Relaxed crystal structures

V3S4 (C2/m), relaxed in r2SCAN+U:
{"group": "C2/m", "cell": {"a": 12.742, "b": 3.463, "c": 6.072, "beta": 116.67}, "sites": [["V", "2a", 0, 0, 0], ["V", "4i", 0.2613, 0, 0.2908], ["S", "4i", 0.117, 0, 0.4443], ["S", "4i", 0.3647, 0, 0.0224]]}
